Relaxed point defects in BeZn3S4 (I-42m)

Each is one defect in a periodic cell, named by the atoms that it adds and removes. Nearby atoms may have rearranged, and its site needn't be the most stable one. Unless it was free, the lattice is the bulk crystal's, which may come from another functional.

One S vacancy (Be8S31Zn24), relaxed in r2SCAN:
63
Lattice="-10.5239 0 0 0 -10.5239 0 15.7858 15.7858 10.4847" pbc="T T T"
Be -5.278 -5.278 0.025
Be 0.012 -5.316 0.015
Be -5.316 0.012 0.015
Zn -2.628 -7.886 0.054
Zn -7.886 -2.628 0.054
Zn -8.093 -8.093 0.408
S 1.23 -4.05 1.248
S -1.24 -1.24 1.224
S -4.05 1.23 1.248
S -1.118 -6.591 1.276
S -6.501 -6.501 1.268
S -4.046 -4.046 1.268
S -6.591 -1.118 1.276
Zn 2.414 0.43 2.408
Zn 0.43 2.414 2.408
Zn -2.564 -5.302 2.607
Zn -5.302 -2.564 2.607
Zn 0.053 -2.613 2.631
Zn -2.613 0.053 2.631
Zn 2.653 -5.252 2.652
Zn -5.252 2.653 2.652
S 1.441 -1.276 3.906
S -1.276 1.441 3.906
S -1.385 -3.839 3.985
S 3.86 -3.82 4.017
S -3.839 -1.385 3.985
S 3.854 1.427 4.015
S -3.82 3.86 4.017
S 1.427 3.854 4.015
Be -2.616 -2.616 5.228
Be 2.626 -2.557 5.206
Zn 0.006 0.006 5.225
Zn 5.26 0.003 5.222
Be -2.557 2.626 5.206
Zn 0.003 5.26 5.222
Zn 5.273 5.273 5.232
Be 2.652 2.652 5.255
S 1.411 1.411 6.493
S 6.719 1.369 6.466
S 3.872 3.872 6.497
S 9.13 3.867 6.49
S 1.369 6.719 6.466
S 6.68 6.68 6.466
S 3.867 9.13 6.49
S 9.127 9.127 6.481
Zn 5.275 2.572 7.819
Zn 2.572 5.275 7.819
Zn 10.519 2.62 7.874
Zn 7.908 5.297 7.863
Zn 5.297 7.908 7.863
Zn 10.466 7.888 7.926
Zn 2.62 10.519 7.874
Zn 7.888 10.466 7.926
S 6.487 4.016 9.227
S 4.016 6.487 9.227
S 11.726 4.051 9.258
S 11.752 9.288 9.276
S 4.051 11.726 9.258
S 9.288 11.752 9.276
S 9.197 6.522 9.35
S 6.522 9.197 9.35
Be 4.964 4.964 10.181
Zn 13.114 13.114 10.47
